Relaxed structures: Pmmn Cu3Al(001) on Pm-3m SrTiO3(110)

4 cells of Cu3Al(001) on 4 of SrTiO3(110), with [110] along [1-11]; the film is strained by +3.1% and −1.9% in the plane and +0.0% along its normal. The learned potential PET-MAD placed the film on the substrate, for up to three pairs of terminations. DFT then relaxed up to 6 Å on each side of the interface, with the rest of the substrate held and the rest of the film rigid, and the same atoms of each slab alone.

The interface (24 Al, 72 Cu, 84 O, 28 Sr and 28 Ti atoms), relaxed in r2SCAN+rVV10:
236
Lattice="3.902 5.5182 0 -11.7059 5.5182 0 0 0 46.08" pbc="T T F"
O -5.85 4.438 7.006
O -1.948 4.438 7.006
O 1.954 4.438 7.006
O -5.85 9.956 7.006
O -3.9 2.602 7.912
O 0.002 2.602 7.912
O -7.802 8.12 7.912
O -3.9 8.12 7.912
Ti -5.852 3.034 8.035
Ti -1.95 3.034 8.035
Ti 1.952 3.034 8.035
Ti -5.852 8.552 8.035
Sr 0.002 0.075 8.088
Sr -7.802 5.593 8.088
Sr -3.901 5.593 8.088
Sr 0.002 5.593 8.088
O -1.95 1.203 9.325
O -9.754 6.721 9.325
O -5.852 6.721 9.325
O -1.95 6.721 9.325
O -5.853 3.964 9.585
O -1.952 3.964 9.585
O 1.951 3.964 9.585
O -5.854 9.482 9.585
O -7.804 5.502 10.82
O -3.902 5.502 10.82
O 0 5.502 10.82
Ti -9.753 5.583 10.812
Ti -5.851 5.583 10.812
Ti -1.949 5.583 10.812
Ti 1.953 5.583 10.812
O -7.804 11.02 10.82
Sr -3.901 2.793 10.858
Sr 0.001 2.793 10.858
Sr -7.803 8.312 10.858
Sr -3.901 8.312 10.858
O -1.951 1.38 12.205
O -5.853 4.139 12.205
O -1.951 4.139 12.205
O 1.951 4.139 12.205
O -9.755 6.898 12.205
O -5.853 6.898 12.205
O -1.951 6.898 12.205
O -5.853 9.657 12.205
Sr 0 0 13.585
Ti -5.853 2.759 13.585
O -3.902 2.759 13.585
Ti -1.951 2.759 13.585
O 0 2.759 13.585
Ti 1.951 2.759 13.585
Sr -7.804 5.518 13.585
Sr -3.902 5.518 13.585
Sr 0 5.518 13.585
O -7.804 8.277 13.585
Ti -5.853 8.277 13.585
O -3.902 8.277 13.585
O -1.951 1.38 14.964
O -5.853 4.139 14.964
O -1.951 4.139 14.964
O 1.951 4.139 14.964
O -9.755 6.898 14.964
O -5.853 6.898 14.964
O -1.951 6.898 14.964
O -5.853 9.657 14.964
O 0 0 16.344
Sr -3.902 2.759 16.344
Sr 0 2.759 16.344
Ti -9.755 5.518 16.344
O -7.804 5.518 16.344
Ti -5.853 5.518 16.344
O -3.902 5.518 16.344
Ti -1.951 5.518 16.344
O 0 5.518 16.344
Ti 1.951 5.518 16.344
Sr -7.804 8.277 16.344
Sr -3.902 8.277 16.344
O -1.951 1.38 17.723
O -5.853 4.139 17.723
O -1.951 4.139 17.723
O 1.951 4.139 17.723
O -9.755 6.898 17.723
O -5.853 6.898 17.723
O -1.951 6.898 17.723
O -5.853 9.657 17.723
Sr 0 0 19.103
Ti -5.853 2.759 19.103
O -3.902 2.759 19.103
Ti -1.951 2.759 19.103
O 0 2.759 19.103
Ti 1.951 2.759 19.103
Sr -7.804 5.518 19.103
Sr -3.902 5.518 19.103
Sr 0 5.518 19.103
O -7.804 8.277 19.103
Ti -5.853 8.277 19.103
O -3.902 8.277 19.103
O -1.982 4.199 20.436
O 1.953 4.18 20.458
O -5.835 9.709 20.455
O -1.976 1.437 20.571
O -5.83 4.149 20.56
O -9.721 6.946 20.59
O -5.868 6.944 20.599
O -1.941 6.94 20.574
Sr -3.922 2.735 21.761
Sr 0.005 2.747 21.786
Ti -1.96 5.492 21.806
Ti 1.945 5.533 21.833
Sr -7.798 8.279 21.793
Sr -3.93 8.291 21.81
O 0 0.023 21.882
O -0.028 5.449 21.886
Ti -9.749 5.51 21.859
Ti -5.831 5.563 21.897
O -3.887 5.586 21.907
O -7.771 5.461 21.974
O -2.083 3.909 23.072
O 1.983 3.946 23.138
O -5.899 9.455 23.095
O -2.024 1.152 23.4
O -5.636 4.062 23.409
O -9.721 6.666 23.484
O -1.893 6.714 23.495
O -5.824 6.757 23.493
O -0.01 2.583 24.484
Ti -1.893 2.82 24.529
Ti 1.97 2.786 24.519
Sr 3.835 5.497 24.515
Sr 0.018 5.438 24.554
Sr -7.774 5.519 24.582
Sr -3.849 5.47 24.598
O -7.814 8.207 24.649
Ti -2.025 8.232 24.581
O -3.863 8.312 24.559
Ti -5.908 8.424 24.607
O -3.781 2.395 25.075
O -1.898 4.265 25.622
O -5.899 10.011 25.676
O 1.779 4.155 25.858
O -5.674 3.251 26.394
Al -4.053 2.495 26.928
Al -9.908 5.281 27.302
Cu -1.653 3.405 27.377
Al 0.842 3.954 27.397
Al -5.136 6.78 27.486
Cu -2.733 7.337 27.472
Cu 3.226 4.691 27.558
Cu -7.518 6.103 27.618
Cu 0.049 1.538 28
Cu -3.377 5.064 28.147
Cu -0.828 5.756 28.112
Cu 1.494 6.472 28.078
Cu -5.808 4.367 28.175
Cu -9.277 7.676 28.175
Cu -6.829 8.441 28.202
Cu -4.353 9.13 28.24
Cu -2.936 2.958 29.458
Cu -0.469 3.575 29.534
Cu 1.966 4.302 29.61
Cu -1.401 7.744 29.573
Cu -7.263 10.519 29.593
Cu -8.758 5.633 29.655
Cu -6.284 6.359 29.709
Cu -3.845 7.07 29.663
Al -1.201 1.202 30.321
Cu 1.217 1.861 30.371
Al -6.995 3.933 30.406
Cu -4.569 4.646 30.364
Al -2.107 5.325 30.351
Cu 0.302 6.032 30.378
Al -8.051 8.074 30.387
Cu -5.585 8.76 30.397
Al -4.1 2.567 31.804
Cu -1.68 3.24 31.799
Al 0.75 3.934 31.815
Cu 3.195 4.643 31.814
Al -9.978 5.328 31.848
Cu -7.526 6.004 31.854
Al -5.07 6.697 31.875
Cu -2.628 7.382 31.85
Cu 0.038 1.526 32.62
Cu -5.815 4.285 32.62
Cu -3.381 4.972 32.62
Cu -0.937 5.664 32.62
Cu 1.496 6.352 32.62
Cu -9.234 7.731 32.62
Cu -6.79 8.424 32.62
Cu -4.356 9.111 32.62
Cu -2.889 2.906 34.051
Cu -0.455 3.592 34.051
Cu 1.989 4.286 34.051
Cu -8.742 5.665 34.051
Cu -6.307 6.351 34.051
Cu -3.864 7.045 34.051
Cu -1.43 7.731 34.051
Cu -7.283 10.49 34.051
Al -1.185 1.18 34.796
Cu 1.255 1.868 34.798
Al -7.038 3.939 34.796
Cu -4.598 4.627 34.798
Al -2.16 5.318 34.796
Cu 0.279 6.006 34.798
Al -8.013 8.078 34.796
Cu -5.574 8.766 34.798
Al -4.108 2.557 36.269
Cu -1.669 3.247 36.29
Al 0.77 3.937 36.269
Cu 3.209 4.626 36.29
Al -9.961 5.316 36.269
Cu -7.522 6.006 36.29
Al -5.083 6.696 36.269
Cu -2.644 7.385 36.29
Cu 0.039 1.521 36.983
Cu -5.814 4.28 36.983
Cu -3.377 4.97 36.984
Cu -0.937 5.659 36.983
Cu 1.501 6.349 36.984
Cu -9.23 7.729 36.984
Cu -6.79 8.418 36.983
Cu -4.352 9.109 36.984
Cu -2.887 2.898 38.522
Cu -0.441 3.588 38.523
Cu 1.991 4.277 38.522
Cu -8.739 5.657 38.522
Cu -6.294 6.347 38.523
Cu -3.862 7.037 38.522
Cu -1.417 7.727 38.523
Cu -7.27 10.486 38.523
Cu 1.261 1.861 39.123
Cu -4.592 4.62 39.123
Cu 0.285 6 39.123
Cu -5.568 8.759 39.123
Al -1.179 1.173 39.173
Al -7.032 3.932 39.173
Al -2.154 5.312 39.173
Al -8.007 8.071 39.173

The strained slab of Pmmn Cu3Al(001) alone (24 Al and 72 Cu atoms), relaxed in r2SCAN+rVV10:
96
Lattice="3.902 5.5182 0 -11.7059 5.5182 0 0 0 25.6" pbc="T T F"
Al -4.107 2.571 6.925
Al 0.771 3.951 6.925
Al -9.96 5.33 6.925
Al -5.082 6.71 6.925
Cu -1.668 3.26 6.987
Cu 3.21 4.64 6.987
Cu -7.521 6.019 6.987
Cu -2.643 7.399 6.987
Cu 0.045 1.537 7.579
Cu -5.808 4.296 7.579
Cu -3.379 4.986 7.579
Cu -0.931 5.675 7.579
Cu 1.498 6.366 7.579
Cu -9.232 7.745 7.579
Cu -6.784 8.434 7.579
Cu -4.355 9.125 7.579
Cu -2.889 2.918 9.114
Cu -0.449 3.607 9.114
Cu 1.988 4.298 9.114
Cu -8.742 5.678 9.114
Cu -6.302 6.366 9.114
Cu -3.865 7.057 9.114
Cu -1.425 7.746 9.114
Cu -7.278 10.505 9.114
Al -1.181 1.194 9.837
Cu 1.258 1.884 9.821
Al -7.034 3.953 9.837
Cu -4.595 4.643 9.821
Al -2.156 5.333 9.837
Cu 0.282 6.023 9.821
Al -8.009 8.092 9.837
Cu -5.571 8.782 9.821
Al -4.109 2.574 11.313
Cu -1.671 3.264 11.312
Al 0.768 3.954 11.313
Cu 3.207 4.643 11.312
Al -9.962 5.333 11.313
Cu -7.523 6.023 11.312
Al -5.085 6.713 11.313
Cu -2.646 7.402 11.312
Cu 0.039 1.541 12.084
Cu -5.814 4.3 12.084
Cu -3.38 4.988 12.084
Cu -0.936 5.68 12.084
Cu 1.498 6.367 12.084
Cu -9.233 7.747 12.084
Cu -6.789 8.439 12.084
Cu -4.355 9.126 12.084
Cu -2.888 2.922 13.515
Cu -0.453 3.608 13.515
Cu 1.99 4.301 13.515
Cu -8.741 5.681 13.515
Cu -6.306 6.367 13.515
Cu -3.863 7.061 13.515
Cu -1.429 7.746 13.515
Cu -7.282 10.505 13.515
Al -1.184 1.195 14.26
Cu 1.256 1.883 14.262
Al -7.036 3.954 14.26
Cu -4.597 4.643 14.262
Al -2.159 5.334 14.26
Cu 0.28 6.022 14.262
Al -8.012 8.093 14.26
Cu -5.573 8.781 14.262
Al -4.106 2.573 15.733
Al 0.771 3.952 15.733
Al -9.96 5.332 15.733
Al -5.082 6.711 15.733
Cu -1.668 3.262 15.754
Cu 3.21 4.642 15.754
Cu -7.521 6.021 15.754
Cu -2.643 7.401 15.754
Cu 0.04 1.536 16.447
Cu -5.813 4.295 16.447
Cu -3.376 4.986 16.448
Cu -0.936 5.675 16.447
Cu 1.502 6.365 16.448
Cu -9.229 7.745 16.448
Cu -6.789 8.434 16.447
Cu -4.351 9.124 16.448
Cu -2.885 2.914 17.986
Cu -0.44 3.603 17.987
Cu 1.992 4.293 17.986
Cu -8.738 5.673 17.986
Cu -6.293 6.363 17.987
Cu -3.861 7.052 17.986
Cu -1.416 7.742 17.987
Cu -7.269 10.501 17.987
Al -1.178 1.189 18.637
Cu 1.262 1.877 18.587
Al -7.031 3.948 18.637
Cu -4.591 4.636 18.587
Al -2.153 5.327 18.637
Cu 0.286 6.015 18.587
Al -8.006 8.087 18.637
Cu -5.567 8.774 18.587

The interface (24 Al, 72 Cu, 84 O, 28 Sr and 28 Ti atoms), relaxed in r2SCAN+rVV10:
236
Lattice="3.902 5.5182 0 -11.7059 5.5182 0 0 0 46.08" pbc="T T F"
O -5.85 4.438 7.083
O -1.948 4.438 7.083
O 1.954 4.438 7.083
O -5.85 9.956 7.083
O -3.9 2.602 7.988
O 0.002 2.602 7.988
O -7.802 8.12 7.988
O -3.9 8.12 7.988
Ti -5.852 3.034 8.111
Ti -1.95 3.034 8.111
Ti 1.952 3.034 8.111
Ti -5.852 8.552 8.111
Sr 0.002 0.075 8.165
Sr -7.802 5.593 8.165
Sr -3.901 5.593 8.165
Sr 0.002 5.593 8.165
O -1.95 1.203 9.401
O -9.754 6.721 9.401
O -5.852 6.721 9.401
O -1.95 6.721 9.401
O -5.853 3.964 9.661
O -1.952 3.964 9.661
O 1.951 3.964 9.661
O -5.854 9.482 9.661
Sr -3.901 2.793 10.935
Sr 0.001 2.793 10.935
O -7.804 5.502 10.896
O -3.902 5.502 10.896
O 0 5.502 10.896
Ti -9.753 5.583 10.889
Ti -5.851 5.583 10.889
Ti -1.949 5.583 10.889
Ti 1.953 5.583 10.889
Sr -7.803 8.312 10.935
Sr -3.901 8.312 10.935
O -7.804 11.02 10.896
O -1.951 1.38 12.281
O -5.853 4.139 12.281
O -1.951 4.139 12.281
O 1.951 4.139 12.281
O -9.755 6.898 12.281
O -5.853 6.898 12.281
O -1.951 6.898 12.281
O -5.853 9.657 12.281
Sr 0 0 13.661
Ti -5.853 2.759 13.661
O -3.902 2.759 13.661
Ti -1.951 2.759 13.661
O 0 2.759 13.661
Ti 1.951 2.759 13.661
Sr -7.804 5.518 13.661
Sr -3.902 5.518 13.661
Sr 0 5.518 13.661
O -7.804 8.277 13.661
Ti -5.853 8.277 13.661
O -3.902 8.277 13.661
O -1.951 1.38 15.04
O -5.853 4.139 15.04
O -1.951 4.139 15.04
O 1.951 4.139 15.04
O -9.755 6.898 15.04
O -5.853 6.898 15.04
O -1.951 6.898 15.04
O -5.853 9.657 15.04
O 0 0 16.42
Sr -3.902 2.759 16.42
Sr 0 2.759 16.42
Ti -9.755 5.518 16.42
O -7.804 5.518 16.42
Ti -5.853 5.518 16.42
O -3.902 5.518 16.42
Ti -1.951 5.518 16.42
O 0 5.518 16.42
Ti 1.951 5.518 16.42
Sr -7.804 8.277 16.42
Sr -3.902 8.277 16.42
O -1.951 1.38 17.8
O -5.853 4.139 17.8
O -1.951 4.139 17.8
O 1.951 4.139 17.8
O -9.755 6.898 17.8
O -5.853 6.898 17.8
O -1.951 6.898 17.8
O -5.853 9.657 17.8
Sr 0 0 19.179
Ti -5.853 2.759 19.179
O -3.902 2.759 19.179
Ti -1.951 2.759 19.179
O 0 2.759 19.179
Ti 1.951 2.759 19.179
Sr -7.804 5.518 19.179
Sr -3.902 5.518 19.179
Sr 0 5.518 19.179
O -7.804 8.277 19.179
Ti -5.853 8.277 19.179
O -3.902 8.277 19.179
O -5.862 4.164 20.527
O -1.943 4.157 20.548
O 1.958 4.199 20.514
O -5.868 9.726 20.495
O -5.855 6.943 20.639
O -1.939 6.927 20.636
O -1.964 1.425 20.659
O -9.759 6.959 20.656
Sr -3.92 2.763 21.896
Sr -0.006 2.764 21.88
Ti -9.759 5.522 21.93
Ti -5.86 5.538 21.93
O -3.906 5.484 21.934
Ti -1.947 5.549 21.927
Ti 1.956 5.53 21.928
Sr -7.796 8.27 21.863
Sr -3.888 8.278 21.901
O -0.003 0.013 21.974
O -7.812 5.496 21.952
O 0.001 5.472 21.977
O 1.983 3.906 23.141
O -5.876 9.416 23.098
O -5.854 3.947 23.201
O -1.981 3.966 23.26
O -9.735 6.681 23.535
O -5.859 6.679 23.48
O -1.972 6.679 23.478
O -1.976 1.133 23.552
O -3.947 2.579 24.623
O -0.018 2.666 24.648
Ti -1.977 2.778 24.619
Ti 1.959 2.837 24.588
Sr -3.897 5.506 24.57
Ti -5.813 8.402 24.619
Ti -5.838 2.867 24.674
Sr -0.055 5.449 24.675
Sr -11.681 5.522 24.738
Sr -7.763 5.572 24.683
O -3.891 8.124 24.663
O -7.806 8.164 24.792
O -5.775 9.883 25.637
O 1.932 4.325 25.76
O -5.823 4.33 25.852
O -2.182 4.073 26.019
Cu -8.014 8.249 27.29
Cu -2.087 5.855 27.373
Cu -5.633 9.144 27.423
Cu 1.181 2.082 27.47
Cu -7.045 4.273 27.485
Al 1.966 4.611 27.537
Cu -4.683 5.026 27.478
Cu -1.191 1.51 27.564
Al -2.794 3.373 27.636
Cu 0.3 6.499 27.586
Al -3.894 7.402 28.048
Al -8.767 6.024 28.129
Cu -6.319 6.739 28.127
Cu -5.297 2.606 28.164
Cu -0.357 4.018 28.219
Cu -7.388 10.811 28.176
Cu -3.403 5.303 29.511
Cu -9.258 8.225 29.522
Cu -8.291 3.955 29.57
Al -0.997 6.046 29.648
Al -6.823 8.79 29.569
Cu -2.423 1.227 29.703
Al 0.028 1.925 29.662
Al -5.865 4.683 29.676
Cu -1.715 3.64 30.323
Cu -4.138 2.941 30.355
Cu 0.769 4.352 30.403
Cu 3.177 5.038 30.381
Cu -9.98 5.715 30.358
Cu -7.564 6.429 30.381
Cu -5.104 7.071 30.377
Cu -2.692 7.77 30.362
Cu -1.214 1.592 31.836
Cu 1.259 2.274 31.805
Cu -7.094 4.33 31.812
Cu -4.613 5.017 31.805
Cu -2.221 5.702 31.802
Cu 0.244 6.405 31.832
Cu -8.047 8.491 31.787
Cu -5.6 9.164 31.795
Cu -5.361 2.614 32.592
Al -2.922 3.302 32.606
Cu -0.484 3.993 32.592
Al 1.955 4.682 32.606
Cu -11.214 5.373 32.592
Al -8.775 6.061 32.606
Cu -6.337 6.752 32.592
Al -3.898 7.441 32.606
Al 0.006 1.923 34.041
Al -5.848 4.682 34.041
Al -0.97 6.062 34.041
Al -6.823 8.821 34.041
Cu -2.434 1.233 34.053
Cu -8.287 3.992 34.053
Cu -3.41 5.372 34.053
Cu -9.263 8.131 34.053
Cu -4.143 2.958 34.796
Cu -1.698 3.645 34.796
Cu 0.735 4.338 34.796
Cu 3.179 5.025 34.796
Cu -9.996 5.717 34.796
Cu -7.551 6.404 34.796
Cu -5.118 7.097 34.796
Cu -2.674 7.784 34.796
Cu -1.202 1.578 36.266
Cu 1.219 2.265 36.266
Cu -7.055 4.338 36.266
Cu -4.634 5.024 36.266
Cu -2.177 5.717 36.266
Cu 0.243 6.403 36.266
Cu -8.03 8.476 36.266
Cu -5.61 9.163 36.266
Cu -5.358 2.609 36.961
Al -2.92 3.301 36.974
Cu -0.48 3.989 36.961
Al 1.957 4.68 36.974
Cu -11.211 5.368 36.961
Al -8.773 6.06 36.974
Cu -6.333 6.748 36.961
Al -3.896 7.439 36.974
Cu -2.426 1.228 38.512
Cu -8.279 3.987 38.512
Cu -3.401 5.367 38.512
Cu -9.254 8.126 38.512
Al 0.014 1.919 38.603
Al -5.84 4.678 38.603
Al -0.962 6.058 38.603
Al -6.815 8.817 38.603
Cu -4.126 2.949 39.114
Cu -1.704 3.645 39.111
Cu 0.752 4.328 39.114
Cu 3.174 5.024 39.111
Cu -9.979 5.708 39.114
Cu -7.557 6.404 39.111
Cu -5.101 7.087 39.114
Cu -2.679 7.784 39.111

The strained slab of Pmmn Cu3Al(001) alone (24 Al and 72 Cu atoms), relaxed in r2SCAN+rVV10:
96
Lattice="3.902 5.5182 0 -11.7059 5.5182 0 0 0 25.6" pbc="T T F"
Cu -1.216 1.614 6.972
Cu 1.2 2.31 6.972
Cu -7.068 4.373 6.972
Cu -4.652 5.069 6.972
Cu -2.191 5.753 6.972
Cu 0.225 6.449 6.972
Cu -8.044 8.512 6.972
Cu -5.628 9.208 6.972
Al -2.933 3.342 7.505
Al 1.944 4.722 7.505
Al -8.786 6.101 7.505
Al -3.909 7.481 7.505
Cu -5.372 2.653 7.565
Cu -0.495 4.032 7.565
Cu -11.225 5.412 7.565
Cu -6.348 6.791 7.565
Cu -2.448 1.274 9.135
Al -0.009 1.963 9.101
Cu -8.301 4.033 9.135
Al -5.862 4.723 9.101
Cu -3.423 5.412 9.135
Al -0.984 6.102 9.101
Cu -9.276 8.171 9.135
Al -6.837 8.861 9.101
Cu -4.152 2.999 9.838
Cu -1.718 3.688 9.839
Cu 0.725 4.378 9.838
Cu 3.16 5.068 9.839
Cu -10.005 5.758 9.838
Cu -7.571 6.447 9.839
Cu -5.128 7.137 9.838
Cu -2.693 7.827 9.839
Cu -1.233 1.619 11.302
Cu 1.214 2.31 11.302
Cu -7.086 4.378 11.302
Cu -4.639 5.069 11.302
Cu -2.209 5.758 11.302
Cu 0.238 6.449 11.302
Cu -8.062 8.517 11.302
Cu -5.615 9.208 11.302
Cu -5.376 2.655 12.068
Al -2.937 3.344 12.082
Cu -0.498 4.035 12.068
Al 1.941 4.723 12.082
Cu -11.229 5.414 12.068
Al -8.79 6.103 12.082
Cu -6.351 6.794 12.068
Al -3.912 7.482 12.082
Cu -2.449 1.274 13.529
Al -0.009 1.964 13.517
Cu -8.302 4.033 13.529
Al -5.862 4.724 13.517
Cu -3.424 5.413 13.529
Al -0.984 6.103 13.517
Cu -9.277 8.172 13.529
Al -6.837 8.862 13.517
Cu -4.157 3 14.272
Cu -1.713 3.687 14.272
Cu 0.72 4.379 14.272
Cu 3.165 5.066 14.272
Cu -10.01 5.759 14.272
Cu -7.566 6.446 14.272
Cu -5.133 7.138 14.272
Cu -2.688 7.825 14.272
Cu -1.216 1.62 15.742
Cu 1.205 2.306 15.741
Cu -7.069 4.379 15.742
Cu -4.648 5.065 15.741
Cu -2.192 5.758 15.742
Cu 0.229 6.445 15.741
Cu -8.045 8.518 15.742
Cu -5.624 9.204 15.741
Cu -5.372 2.65 16.436
Al -2.935 3.342 16.45
Cu -0.495 4.03 16.436
Al 1.943 4.722 16.45
Cu -11.225 5.41 16.436
Al -8.788 6.101 16.45
Cu -6.348 6.789 16.436
Al -3.91 7.481 16.45
Cu -2.44 1.27 17.988
Cu -8.293 4.029 17.988
Cu -3.416 5.408 17.988
Cu -9.269 8.167 17.988
Al -0.001 1.961 18.079
Al -5.854 4.72 18.079
Al -0.976 6.099 18.079
Al -6.829 8.859 18.079
Cu -4.14 2.99 18.59
Cu -1.718 3.686 18.587
Cu 0.738 4.37 18.59
Cu 3.159 5.066 18.587
Cu -9.993 5.749 18.59
Cu -7.571 6.446 18.587
Cu -5.115 7.129 18.59
Cu -2.694 7.825 18.587
